Relaxed structures from a DFT study of interstitial H near the interface of amorphous Al2O3 on amorphous SiO2

They can include metastable forms and reference structures, such as a clean host or a free molecule. Learned potentials proposed many of the starting structures, and made any amorphous part.

A periodic cell (Al52HO148Si35, charge +1), relaxed in r2SCAN:
236
Lattice="11 0 0 0 11 0 0 0 24.3453" pbc="T T T"
Al 2.393 8.488 0.004
Al 5.382 0.997 0.093
Al 2.501 2.899 0.121
O 2.923 6.384 0.174
Si 7.108 7.407 0.238
O 1.035 1.965 0.379
O 4.079 2.138 0.442
Si 8.878 5.16 0.393
O 4.2 8.742 0.365
Al 5.998 4.805 0.556
O 2.4 10.358 0.573
Al 0.868 0.226 0.762
Al 10.483 2.785 0.834
O 7.645 4.331 1.122
O 9.448 1.483 1.183
O 6.045 6.534 1.174
Al 9.841 7.773 1.22
O 8.068 8.311 1.238
O 9.461 6.064 1.645
Al 3.833 10.048 1.596
O 5.139 0.238 1.744
O 1.863 8.062 1.652
O 2.694 3.625 1.804
Al 2.357 6.382 1.86
O 5.441 4.07 2.046
Al 4.23 2.857 2.116
O 10.846 3.457 2.442
O 0.657 10.878 2.529
Al 8.529 1.239 2.587
O 1.084 5.508 2.621
O 10.517 8.523 2.61
Al 7.41 9.054 2.841
O 7.509 10.804 2.816
Al 10.277 5.14 2.925
Al 5.398 6.755 2.904
Al 1.254 9.188 2.886
Al 7.127 4.092 2.975
O 5.787 8.441 2.993
O 7.098 2.249 3.1
Al 1.473 3.704 3.063
O 3.615 6.429 3.198
O 3.086 9.845 3.173
Al 5.966 0.83 3.274
O 4.431 2.022 3.654
O 8.741 4.398 3.684
Al 0.357 0.895 3.937
O 1.713 2.048 3.921
O 6.331 5.586 3.901
O 9.629 1.355 3.988
O 8.391 8.325 4.086
O 10.252 6.205 4.325
Al 10.207 7.944 4.33
O 1.011 8.49 4.517
O 2.26 4.351 4.601
Al 3.904 10.139 4.684
O 5.543 10.803 4.683
Al 2.991 5.962 4.867
Al 3.211 2.1 4.989
H 1.584 4.073 5.262
Al 9.146 5.167 5.336
Al 9.453 2.325 5.458
O 10.947 3.236 5.522
O 0.265 10.875 5.452
O 3.003 0.397 5.594
O 3.549 8.689 5.637
Al 6.22 5.897 5.729
O 4.391 5.64 5.784
Al 7.881 8.172 5.799
O 8.001 6.352 5.973
Al 1.819 8.334 6.041
O 8.422 3.611 6.068
O 7.975 9.992 6.11
O 6.091 7.674 6.176
O 9.861 8.316 6.178
Al 6.506 10.987 6.236
O 1.985 6.619 6.262
Al 9.699 10.375 6.455
Al 1.587 0.12 6.609
O 6.566 1.636 6.577
O 3.468 2.936 6.551
O 10.29 5.453 6.741
O 9.498 1.179 6.772
Al 4.719 8.454 6.938
O 6.101 4.54 6.961
Al 7.129 3.131 7.141
Al 10.948 3.91 7.121
Al 4.341 4.478 7.226
O 5.58 9.95 7.255
O 1.678 9.513 7.39
Al 9.817 6.883 7.642
O 1.281 1.429 7.713
O 1.561 4.209 7.678
Al 1.852 5.911 7.999
Al 2.532 2.768 8.244
O 10.138 10.427 8.199
Al 10.512 1.266 8.365
O 10.109 3.064 8.428
O 3.599 5.795 8.351
O 0.434 6.966 8.495
O 8.738 8.094 8.509
O 3.974 8.721 8.551
O 4.276 3.447 8.842
O 8.697 5.664 8.762
O 7.343 3.273 8.944
Al 5.703 9.597 9.009
Al 2.425 9.393 9.052
Al 8.928 9.682 9.24
O 7.319 10.379 9.309
Al 8.951 4.016 9.383
Al 7.726 6.973 9.413
O 6.204 7.9 9.621
O 5.053 0.111 9.706
Al 5.789 3.606 9.791
O 1.907 2.734 9.929
O 2.434 10.879 9.972
O 1.753 5.485 10.089
O 10.844 1.004 10.191
Al 3.71 5.377 10.173
Al 0.651 6.907 10.275
O 1.88 8.224 10.336
O 5.57 5.252 10.369
Al 6.67 0.645 10.503
Al 1.583 1.249 10.835
O 8.299 1.234 10.895
O 9.812 4.162 10.898
O 9.498 9.862 10.852
O 5.897 2.396 11.087
O 7.749 6.721 11.148
O 3.994 6.887 11.149
Al 4.035 10.853 11.117
Si 9.644 0.41 11.215
Al 1.475 3.965 11.243
Al 5.852 6.966 11.239
O 10.275 7.268 11.186
O 3.291 4.173 11.644
Si 2.926 8.012 11.652
O 3.691 9.349 11.883
O 5.814 10.928 11.936
O 3.078 1 12.068
O 0.927 2.391 12.196
O 7.598 3.975 12.173
Si 9.022 7.076 12.162
Si 9.173 4.295 12.389
O 0.889 5.03 12.523
Si 6.428 2.977 12.569
O 10.173 0.632 12.724
O 1.982 7.421 12.797
O 6.001 7.78 12.792
O 9.236 5.753 13.058
O 8.562 8.263 13.143
Si 3.695 4.047 13.248
Si 10.775 2.019 13.326
O 5.303 3.905 13.273
O 9.72 3.209 13.417
Si 6.094 0.266 13.499
O 6.852 1.717 13.493
Si 1.619 6.007 13.554
Si 3.236 1.127 13.707
Si 7.07 8.43 13.807
O 3.114 2.717 13.986
O 3.052 5.327 14.004
O 6.892 10.037 14.123
O 4.653 0.524 14.179
O 2.128 0.234 14.451
O 0.65 6.389 14.759
O 0.159 1.766 14.862
O 7.034 7.737 15.262
Si 1.057 0.648 15.602
O 0.228 10.388 16.123
Si 10.97 6.526 16.203
O 9.787 5.442 16.445
O 10.338 8.003 16.421
O 1.829 1.312 16.83
Si 6.86 7.855 16.86
O 5.392 7.295 17.241
Si 10.678 9.354 17.24
O 1.138 6.29 17.282
O 7.074 9.433 17.308
O 8.149 1.2 17.607
O 7.796 6.746 17.574
O 1.717 3.75 17.678
Si 8.834 5.531 17.763
O 3.202 8.343 17.917
O 8.188 4.028 17.969
O 9.435 9.986 18.034
Si 1.874 2.225 18.141
Si 7.956 10.6 18.075
Si 1.863 5.248 18.258
O 3.418 5.705 18.285
Si 4.213 7.13 18.294
O 0.711 9.011 18.418
Si 8.005 2.531 18.596
O 3.306 2.004 18.868
O 9.752 6.071 18.994
Si 2.195 9.004 18.987
O 0.752 1.721 19.226
O 6.519 2.296 19.238
O 2.622 10.512 19.285
O 7.29 10.776 19.558
O 1.12 5.237 19.709
O 4.715 7.296 19.848
Si 3.337 0.787 19.939
O 9.051 2.431 19.861
Si 6.339 0.958 20.157
O 4.839 0.403 20.25
Si 10.678 5.739 20.278
O 2.31 8.104 20.334
Si 0.808 1.388 20.829
Si 3.642 7.521 21.047
O 9.743 4.702 21.085
O 2.396 1.233 21.212
Si 9.588 3.134 21.232
O 0 0.085 21.321
O 10.989 6.841 21.385
O 0.072 2.591 21.613
O 6.643 1.352 21.668
O 3.359 6.182 21.894
O 4.245 8.624 22.072
O 9.885 8.967 22.156
O 8.575 2.86 22.462
Si 10.993 7.867 22.611
Si 10.111 10.503 22.559
O 8.696 0.248 22.747
Si 7.731 1.53 22.826
O 1.494 8.385 22.913
O 2.459 4.1 23.28
Si 3.428 5.377 23.287
Si 5.054 9.146 23.332
O 5.162 10.713 23.348
O 6.453 8.342 23.485
O 4.952 4.893 23.581
O 7.966 6.216 23.858
O 10.827 10.483 23.999
O 10.482 7.331 24.056
O 6.901 1.746 24.196
O 10.018 4.188 24.252

A periodic cell (Al52HO148Si35, net moment 1 μB), relaxed in r2SCAN:
236
Lattice="11 0 0 0 11 0 0 0 24.3453" pbc="T T T"
Al 2.414 8.349 0.065
Al 5.284 1.025 0.193
Al 2.497 3.01 0.2
O 2.895 6.308 0.198
Si 7.101 7.397 0.166
O 4.233 8.607 0.298
Si 8.94 5.173 0.42
O 1.096 1.998 0.455
O 4.021 2.208 0.628
Al 6.043 4.78 0.569
Al 1.05 0.222 0.748
O 2.486 10.19 0.677
Al 10.538 2.845 0.871
O 9.383 1.632 1.128
O 6.075 6.529 1.138
Al 9.814 7.796 1.131
O 7.697 4.366 1.171
O 8.04 8.335 1.156
O 9.56 6.09 1.656
O 1.833 7.891 1.69
Al 4.037 9.808 1.706
O 5.144 0.197 1.78
O 2.62 3.923 1.8
Al 2.377 6.192 1.942
O 5.466 4.125 2.083
Al 4.124 3.062 2.268
O 10.92 3.667 2.394
O 10.445 8.678 2.432
Al 8.514 1.3 2.535
O 0.698 10.89 2.471
O 5.633 8.572 2.692
Al 7.305 9.161 2.676
Al 5.397 6.808 2.84
Al 1.318 9.198 2.796
O 7.49 10.883 2.76
Al 7.149 4.146 3.001
Al 10.328 5.273 3.065
O 7.124 2.311 3.164
O 1.193 5.605 3.17
O 3.69 6.43 3.171
O 3.097 9.811 3.193
Al 5.912 0.91 3.292
Al 1.456 3.724 3.311
O 4.454 2.055 3.671
O 8.785 4.445 3.732
Al 0.393 0.873 3.887
O 9.682 1.423 3.873
O 1.708 2.017 3.85
O 6.363 5.687 3.895
O 8.155 8.388 3.997
Al 10.065 8.299 4.133
O 10.017 6.505 4.333
O 2.797 4.072 4.449
O 0.906 8.59 4.394
Al 3.801 10.258 4.725
O 5.52 10.803 4.675
Al 2.944 5.796 4.77
Al 3.185 2.354 5.016
Al 9.42 2.578 5.201
O 10.939 3.466 5.283
Al 9.011 5.354 5.369
O 0.371 0.008 5.452
O 3.041 0.579 5.63
Al 6.103 5.946 5.721
Al 7.528 8.273 5.651
O 3.31 8.846 5.68
O 4.329 5.665 5.82
H 10.686 7.131 5.854
O 8.342 3.741 6.013
O 7.873 6.545 6.031
O 5.833 7.758 5.962
Al 1.502 8.348 6.027
O 1.946 6.6 6.14
O 7.902 9.97 6.166
Al 9.637 10.656 6.158
Al 6.426 0.021 6.257
O 10.639 7.922 6.445
O 9.478 1.408 6.533
Al 1.656 0.17 6.637
O 6.535 1.662 6.627
O 3.528 2.964 6.719
O 10.204 5.47 6.732
Al 4.519 8.511 6.884
Al 10.989 3.947 6.962
O 6.094 4.603 6.987
Al 7.125 3.175 7.126
O 5.488 9.947 7.23
Al 4.34 4.534 7.281
O 1.626 9.569 7.457
O 1.268 1.504 7.694
O 1.536 4.246 7.687
Al 1.899 5.946 7.841
Al 9.925 6.824 7.828
O 10.01 10.582 7.956
Al 10.489 1.346 8.226
Al 2.509 2.82 8.267
O 10.121 3.127 8.312
O 3.58 5.871 8.358
O 8.806 8.105 8.462
O 0.532 6.808 8.624
O 3.944 8.705 8.572
O 8.757 5.697 8.823
O 7.375 3.308 8.932
O 4.274 3.62 8.998
Al 5.653 9.562 8.976
Al 8.901 9.755 9.035
Al 2.381 9.352 9.074
O 7.271 10.38 9.217
Al 9.001 4.023 9.348
Al 7.78 7.034 9.421
O 6.233 7.899 9.613
O 5.017 0.063 9.727
Al 5.859 3.632 9.844
O 1.968 2.698 9.963
O 2.409 10.814 10.034
O 10.829 1.028 10.078
Al 3.76 5.306 10.167
O 1.863 5.381 10.283
O 5.654 5.267 10.423
Al 0.772 6.778 10.383
O 1.92 8.168 10.383
Al 6.649 0.602 10.475
O 9.528 9.845 10.645
Al 1.563 1.205 10.799
O 8.285 1.189 10.829
O 9.816 4.113 10.886
Si 9.649 0.376 11.083
O 5.919 2.369 11.099
O 7.816 6.756 11.148
O 4.052 6.849 11.159
Al 5.899 6.947 11.239
O 10.374 7.205 11.246
Al 4.023 10.791 11.153
Al 1.599 3.889 11.341
Si 2.974 7.947 11.68
O 3.391 4.078 11.752
O 5.844 10.87 11.932
O 3.701 9.299 11.961
O 3.116 0.965 12.105
O 0.944 2.294 12.187
O 7.603 3.945 12.182
Si 9.09 7.032 12.176
Si 9.186 4.235 12.375
O 10.175 0.544 12.607
Si 6.461 2.919 12.59
O 0.941 4.871 12.667
O 2.029 7.297 12.801
O 6.061 7.747 12.801
O 9.262 5.688 13.058
O 8.638 8.215 13.174
Si 10.758 1.912 13.268
Si 3.758 3.975 13.347
O 9.713 3.11 13.377
O 5.365 3.806 13.39
Si 6.143 0.209 13.488
O 6.922 1.646 13.478
Si 1.676 5.916 13.62
Si 3.282 1.068 13.736
Si 7.134 8.389 13.81
O 3.144 2.647 14.071
O 3.114 5.262 14.104
O 6.954 9.994 14.123
O 4.713 0.474 14.193
O 2.189 0.167 14.499
O 0.121 1.622 14.802
O 0.698 6.369 14.804
O 7.077 7.7 15.27
Si 1.069 0.59 15.593
Si 10.97 6.505 16.221
O 0.274 10.323 16.152
O 9.785 5.417 16.448
O 10.315 7.973 16.44
O 1.776 1.335 16.813
Si 6.867 7.83 16.858
O 5.385 7.286 17.218
O 1.114 6.298 17.333
Si 10.674 9.317 17.262
O 7.079 9.409 17.308
O 8.147 1.186 17.636
O 7.784 6.718 17.593
O 1.713 3.765 17.673
Si 8.824 5.5 17.762
O 3.194 8.336 17.909
O 8.161 4.004 17.956
O 9.434 9.976 18.038
Si 1.846 2.236 18.127
Si 7.949 10.58 18.084
Si 1.856 5.249 18.285
O 3.412 5.704 18.294
Si 4.212 7.126 18.283
O 0.691 8.964 18.452
Si 7.994 2.521 18.619
O 3.277 1.992 18.851
O 9.742 6.016 18.997
Si 2.188 8.986 18.988
O 0.717 1.762 19.212
O 6.513 2.276 19.267
O 2.602 10.502 19.263
O 7.258 10.743 19.555
O 1.117 5.218 19.739
O 4.735 7.295 19.826
Si 3.304 0.78 19.929
O 9.04 2.472 19.884
Si 6.324 0.93 20.176
O 4.808 0.415 20.259
Si 10.671 5.74 20.292
O 2.33 8.088 20.332
Si 0.763 1.415 20.812
Si 3.683 7.549 21.042
O 9.746 4.731 21.145
O 10.908 0.125 21.247
O 2.348 1.22 21.189
Si 9.559 3.16 21.273
O 10.972 6.916 21.32
O 0.048 2.608 21.631
O 6.659 1.276 21.686
O 3.439 6.232 21.933
O 4.286 8.717 21.982
O 9.915 9.022 22.209
O 8.515 2.875 22.472
Si 0.017 7.889 22.594
Si 10.129 10.571 22.575
O 8.702 0.277 22.855
Si 7.695 1.536 22.881
O 1.527 8.344 22.944
O 2.523 4.071 23.224
Si 3.47 5.365 23.292
Si 5.049 9.154 23.305
O 6.455 8.326 23.398
O 5.131 10.722 23.433
O 4.994 4.881 23.592
O 8.008 6.203 23.86
O 10.972 10.621 23.93
O 10.472 7.294 23.997
O 6.794 1.798 24.201
O 10.054 4.207 24.218

A periodic cell (Al52HO148Si35, net moment 1 μB), relaxed in r2SCAN:
236
Lattice="11 0 0 0 11 0 0 0 24.3453" pbc="T T T"
Al 5.431 1.069 0.043
Al 2.465 2.828 0.003
O 0.898 2.028 0.177
Si 7.036 7.508 0.239
O 3.951 8.979 0.204
O 3.033 6.117 0.306
O 4.117 2.198 0.358
Si 8.781 5.256 0.399
Al 5.888 4.897 0.579
O 2.178 10.646 0.616
Al 0.467 0.406 0.847
Al 10.465 2.914 0.777
O 7.55 4.436 1.129
O 9.676 1.416 1.248
O 5.975 6.626 1.159
Al 9.825 7.817 1.174
O 8.061 8.386 1.199
O 1.813 8.176 1.529
Al 3.697 10.256 1.524
O 9.42 6.122 1.646
O 5.127 0.28 1.662
O 2.54 3.454 1.695
Al 2.355 6.506 1.838
Al 4.145 2.907 2.069
O 5.333 4.152 2.058
O 10.817 3.587 2.381
Al 8.522 1.293 2.564
O 10.506 8.539 2.568
O 0.52 10.918 2.592
O 1.131 5.593 2.712
O 7.493 10.876 2.743
Al 7.42 9.129 2.812
Al 1.222 9.256 2.848
Al 10.246 5.213 2.929
Al 5.362 6.875 2.902
O 7.074 2.322 2.981
Al 1.487 3.785 3.042
Al 7.057 4.179 2.978
O 5.807 8.536 2.952
O 3.026 9.974 3.116
Al 5.924 0.909 3.196
O 3.601 6.589 3.175
O 4.339 2.004 3.574
O 8.681 4.45 3.713
O 6.292 5.682 3.886
Al 0.197 0.868 4.018
O 9.483 1.379 4.065
O 1.428 2.151 4.059
O 8.405 8.406 4.065
O 2.686 4.155 4.339
O 10.205 6.267 4.318
Al 10.208 8.007 4.312
O 0.985 8.573 4.475
Al 3.847 10.367 4.622
O 5.546 10.909 4.641
Al 3.02 5.825 4.741
Al 3.117 2.419 4.95
H 0.515 2.855 5.112
Al 9.112 5.235 5.343
O 2.961 0.606 5.544
O 0.235 10.88 5.512
Al 9.027 2.188 5.607
O 10.71 3.168 5.591
O 3.565 8.889 5.569
Al 6.176 5.997 5.719
O 4.375 5.745 5.801
Al 7.883 8.225 5.771
Al 1.89 8.37 5.939
O 7.963 6.412 5.976
Al 6.59 0.064 6.123
O 1.97 6.623 6.077
O 6.09 7.803 6.117
O 8.017 10.024 6.105
O 7.073 1.742 6.178
O 9.854 8.331 6.195
O 8.502 3.759 6.255
Al 9.741 10.33 6.544
Al 1.619 0.175 6.602
O 3.476 3.031 6.641
O 10.318 5.518 6.707
Al 4.749 8.658 6.846
O 9.528 1.133 6.896
O 6.065 4.602 6.961
Al 7.105 3.232 7.155
Al 10.816 3.935 7.178
O 5.631 10.144 7.233
Al 4.307 4.588 7.252
O 1.717 9.528 7.341
Al 9.829 6.926 7.638
O 1.273 1.454 7.739
O 1.453 4.23 7.686
Al 1.792 5.952 7.77
Al 2.481 2.834 8.263
O 3.481 5.867 8.325
O 10.196 10.376 8.285
Al 10.533 1.248 8.43
O 10.08 3.051 8.508
O 0.459 6.963 8.472
O 4.045 8.82 8.492
O 8.769 8.091 8.562
O 8.695 5.643 8.761
O 7.283 3.257 8.956
O 4.213 3.604 8.95
Al 2.454 9.402 9.008
Al 5.744 9.648 8.988
Al 8.955 9.67 9.312
O 7.359 10.409 9.332
Al 8.912 4.006 9.433
Al 7.719 6.961 9.411
O 6.228 7.942 9.644
O 5.089 0.152 9.723
Al 5.759 3.627 9.858
O 1.896 2.74 9.96
O 2.454 10.871 9.973
Al 3.674 5.361 10.138
O 1.746 5.458 10.225
Al 0.688 6.889 10.249
O 10.855 0.986 10.253
O 1.909 8.225 10.298
O 5.586 5.287 10.387
Al 6.693 0.661 10.539
Al 1.603 1.242 10.846
O 9.479 9.868 10.939
O 8.312 1.259 10.951
O 9.75 4.153 10.953
O 4.001 6.888 11.121
Al 4.046 10.836 11.107
O 5.912 2.416 11.152
O 7.774 6.725 11.153
Al 5.853 6.977 11.236
O 10.317 7.257 11.189
Si 9.647 0.418 11.28
Al 1.504 3.96 11.308
Si 2.931 8.002 11.627
O 3.32 4.144 11.704
O 3.686 9.342 11.897
O 5.831 10.909 11.956
O 3.114 1.008 12.056
O 0.942 2.364 12.23
Si 9.051 7.08 12.158
O 7.585 3.991 12.316
Si 9.167 4.302 12.457
O 0.899 4.944 12.649
Si 6.429 2.961 12.65
O 10.161 0.646 12.795
O 1.993 7.377 12.765
O 6.007 7.745 12.818
O 9.265 5.776 13.087
O 8.571 8.254 13.157
Si 3.697 4.021 13.302
Si 10.794 2.031 13.367
O 5.299 3.86 13.379
Si 6.088 0.23 13.524
O 6.851 1.678 13.548
O 9.742 3.221 13.479
Si 1.653 5.991 13.581
Si 3.233 1.102 13.695
Si 7.079 8.395 13.826
O 3.099 2.682 14.026
O 3.082 5.318 14.059
O 4.638 0.487 14.194
O 6.872 9.997 14.161
O 2.096 0.179 14.37
O 0.72 6.439 14.797
O 0.203 1.781 14.904
O 7.057 7.698 15.289
Si 1.078 0.6 15.563
O 0.186 10.383 16.095
Si 0.034 6.481 16.236
O 9.824 5.417 16.428
O 10.428 7.957 16.515
O 1.957 1.185 16.768
Si 6.881 7.773 16.888
O 1.169 6.133 17.318
O 5.434 7.148 17.27
Si 10.719 9.356 17.256
O 7.077 9.349 17.369
O 8.181 1.12 17.584
O 7.853 6.691 17.599
O 1.637 3.567 17.742
Si 8.887 5.468 17.756
O 3.148 8.056 17.822
O 8.254 3.955 17.919
Si 1.891 2.03 18.123
O 9.453 9.915 18.067
Si 7.973 10.533 18.096
Si 1.88 5.071 18.282
O 3.458 5.472 18.269
Si 4.218 6.921 18.276
O 0.813 9.146 18.408
Si 8.067 2.467 18.554
O 3.3 1.906 18.913
Si 2.305 8.905 18.894
O 9.796 5.948 19.018
O 0.783 1.324 19.114
O 3.039 10.315 19.072
O 6.574 2.276 19.187
O 7.324 10.763 19.581
O 1.165 5.119 19.744
O 9.117 2.351 19.818
O 4.675 7.161 19.83
Si 3.429 0.625 19.901
Si 6.418 0.987 20.172
Si 10.716 5.604 20.305
O 2.316 8.078 20.288
O 4.924 0.474 20.374
Si 0.826 1.163 20.747
Si 3.642 7.516 21.042
O 2.372 0.826 21.138
O 9.773 4.569 21.12
Si 9.76 2.982 21.18
O 0.322 2.572 21.334
O 10.83 0.084 21.404
O 0.039 6.709 21.405
O 6.816 1.484 21.631
O 4.288 8.722 21.914
O 3.347 6.257 21.983
O 9.874 8.832 22.103
O 8.998 2.478 22.516
Si 0.011 7.776 22.587
Si 10.011 10.347 22.602
Si 7.842 1.397 22.847
O 1.479 8.417 22.831
O 8.533 10.942 22.841
O 2.53 4.021 23.143
O 5.153 10.836 23.24
Si 3.468 5.319 23.298
Si 4.953 9.27 23.251
O 5.03 4.873 23.475
O 6.323 8.447 23.534
O 7.924 6.34 23.853
O 10.751 10.314 24.049
O 10.533 7.289 24.055
O 7.023 1.712 24.202
O 9.864 4.254 24.205
Al 2.118 8.959 24.298

A periodic cell (Al52HO148Si35, net moment 1 μB), relaxed in r2SCAN:
236
Lattice="11 0 0 0 11 0 0 0 24.3453" pbc="T T T"
Al 5.382 0.991 0.091
Al 2.507 2.876 0.057
O 2.888 6.351 0.16
Si 7.13 7.422 0.218
O 1.03 1.953 0.32
O 4.194 8.724 0.316
O 4.097 2.154 0.415
Si 8.888 5.16 0.393
Al 5.99 4.824 0.561
O 2.403 10.339 0.56
Al 0.876 0.221 0.736
Al 10.514 2.81 0.836
O 7.643 4.354 1.126
O 9.469 1.52 1.2
O 6.068 6.553 1.151
Al 9.859 7.777 1.2
O 8.098 8.326 1.21
O 9.513 6.059 1.631
O 1.872 8.051 1.639
Al 3.85 10.014 1.593
O 5.141 0.213 1.711
O 2.642 3.617 1.709
Al 2.392 6.38 1.876
O 5.422 4.106 2.048
Al 4.193 2.904 2.102
O 10.899 3.54 2.409
O 0.647 10.876 2.498
Al 8.493 1.279 2.566
O 10.527 8.531 2.585
O 1.17 5.555 2.813
Al 7.418 9.098 2.803
O 7.493 10.843 2.778
Al 5.426 6.803 2.887
O 5.795 8.493 2.901
Al 1.269 9.187 2.869
Al 7.111 4.123 2.986
Al 10.3 5.167 2.951
O 7.068 2.282 3.088
Al 1.543 3.744 3.077
Al 5.92 0.861 3.248
O 3.675 6.459 3.151
O 3.068 9.877 3.16
O 4.358 1.984 3.595
O 8.745 4.393 3.699
Al 0.263 0.807 3.925
O 6.351 5.63 3.902
O 9.566 1.365 4
O 1.481 2.097 4.047
O 8.387 8.373 4.064
O 10.189 6.256 4.317
Al 10.2 7.995 4.321
O 2.714 4.098 4.391
O 0.98 8.548 4.506
Al 3.849 10.295 4.675
O 5.535 10.842 4.671
Al 3.031 5.78 4.757
Al 3.163 2.368 4.983
H 0.609 2.813 5.099
Al 9.095 5.22 5.329
Al 9.245 2.254 5.498
O 0.228 10.88 5.473
O 2.969 0.561 5.567
O 10.821 3.191 5.58
O 3.55 8.821 5.617
Al 6.19 5.956 5.738
O 4.392 5.694 5.808
Al 7.863 8.214 5.775
O 7.973 6.395 5.996
Al 1.869 8.327 5.977
O 8.441 3.674 6.136
O 1.978 6.578 6.101
O 6.078 7.752 6.117
O 7.976 10.019 6.103
Al 6.519 0.03 6.199
O 9.833 8.328 6.186
O 6.705 1.696 6.458
Al 9.701 10.349 6.492
Al 1.596 0.155 6.595
O 3.497 2.988 6.671
O 10.282 5.47 6.705
O 9.479 1.162 6.818
Al 4.723 8.551 6.896
O 6.094 4.603 7.007
Al 7.106 3.192 7.17
Al 10.892 3.941 7.187
Al 4.332 4.554 7.269
O 5.601 10.031 7.262
O 1.681 9.519 7.355
Al 9.806 6.901 7.626
O 1.246 1.457 7.715
O 1.505 4.23 7.71
Al 1.837 5.951 7.819
O 10.138 10.415 8.237
Al 2.507 2.805 8.273
O 3.53 5.86 8.34
Al 10.501 1.256 8.392
O 10.071 3.06 8.464
O 0.446 6.937 8.46
O 8.755 8.089 8.545
O 4.001 8.775 8.537
O 8.695 5.651 8.757
O 7.306 3.271 8.977
O 4.228 3.585 8.965
Al 2.422 9.396 9.02
Al 5.705 9.62 9.011
Al 8.925 9.676 9.278
O 7.322 10.39 9.341
Al 8.919 4.016 9.419
Al 7.714 6.964 9.408
O 6.21 7.92 9.64
O 5.056 0.137 9.729
Al 5.778 3.629 9.861
O 1.898 2.726 9.96
O 2.424 10.866 9.985
O 10.829 1.002 10.222
Al 3.686 5.351 10.152
O 1.749 5.453 10.2
Al 0.673 6.877 10.241
O 1.883 8.215 10.308
O 5.584 5.28 10.406
Al 6.665 0.65 10.534
Al 1.575 1.235 10.847
O 8.287 1.242 10.941
O 9.758 4.15 10.938
O 9.486 9.862 10.894
O 5.895 2.41 11.148
O 7.766 6.72 11.147
O 3.99 6.88 11.135
Al 4.019 10.834 11.12
Si 9.631 0.411 11.249
Al 5.845 6.971 11.236
O 10.307 7.245 11.18
Al 1.497 3.955 11.298
Si 2.914 7.994 11.63
O 3.307 4.146 11.704
O 3.669 9.334 11.9
O 5.806 10.916 11.96
O 3.083 0.992 12.082
Si 9.043 7.075 12.148
O 0.924 2.363 12.223
O 7.576 3.99 12.28
Si 9.158 4.298 12.438
Si 6.417 2.969 12.638
O 0.883 4.949 12.625
O 10.152 0.631 12.763
O 1.976 7.379 12.774
O 6.008 7.766 12.802
O 9.249 5.769 13.077
O 8.577 8.264 13.133
Si 3.686 4.03 13.303
Si 10.769 2.017 13.351
O 5.292 3.876 13.368
Si 6.083 0.245 13.521
O 6.845 1.693 13.541
O 9.718 3.209 13.459
Si 1.623 5.99 13.575
Si 3.229 1.108 13.718
Si 7.087 8.416 13.802
O 3.096 2.692 14.03
O 3.053 5.319 14.06
O 6.888 10.016 14.143
O 4.641 0.499 14.205
O 2.114 0.206 14.447
O 0.662 6.432 14.773
O 0.158 1.761 14.889
O 7.074 7.718 15.261
Si 1.059 0.633 15.603
O 0.222 10.383 16.139
Si 10.966 6.531 16.206
O 9.784 5.442 16.436
O 10.321 8 16.445
O 1.854 1.287 16.825
Si 6.869 7.839 16.851
O 5.392 7.284 17.21
O 1.125 6.283 17.293
O 7.081 9.416 17.311
Si 10.675 9.35 17.255
O 8.151 1.187 17.601
O 7.789 6.73 17.588
O 1.716 3.735 17.658
Si 8.838 5.521 17.759
O 3.201 8.326 17.89
O 8.195 4.015 17.957
Si 1.882 2.212 18.126
O 9.438 9.98 18.058
Si 7.956 10.589 18.077
Si 1.862 5.231 18.247
O 3.417 5.688 18.258
Si 4.214 7.112 18.266
O 0.717 9.007 18.424
Si 8.012 2.52 18.587
O 3.31 2.005 18.865
O 9.761 6.055 18.988
Si 2.209 8.995 18.97
O 0.757 1.701 19.205
O 6.524 2.291 19.225
O 2.647 10.502 19.254
O 7.287 10.771 19.556
O 1.125 5.207 19.702
O 9.059 2.422 19.849
O 4.725 7.274 19.814
Si 3.342 0.779 19.926
O 4.843 0.404 20.244
Si 6.342 0.959 20.154
Si 10.687 5.721 20.273
O 2.332 8.096 20.313
Si 0.809 1.378 20.811
Si 3.668 7.519 21.028
O 9.74 4.693 21.077
O 2.393 1.208 21.196
Si 9.597 3.122 21.224
O 10.986 0.085 21.298
O 0.01 6.825 21.372
O 0.091 2.596 21.584
O 6.649 1.363 21.658
O 3.377 6.192 21.884
O 4.294 8.636 22.015
O 9.905 8.952 22.124
O 8.596 2.828 22.454
Si 10.109 10.488 22.541
Si 0.019 7.862 22.592
O 8.684 0.214 22.723
Si 7.738 1.509 22.823
O 1.52 8.391 22.876
O 2.486 4.074 23.205
Si 3.43 5.369 23.271
Si 5.065 9.15 23.305
O 5.164 10.72 23.321
O 6.471 8.355 23.463
O 4.962 4.909 23.569
O 8.005 6.234 23.849
O 10.522 7.34 24.041
O 10.826 10.477 23.977
O 6.918 1.72 24.194
O 10.011 4.183 24.224
Al 2.386 8.485 24.336
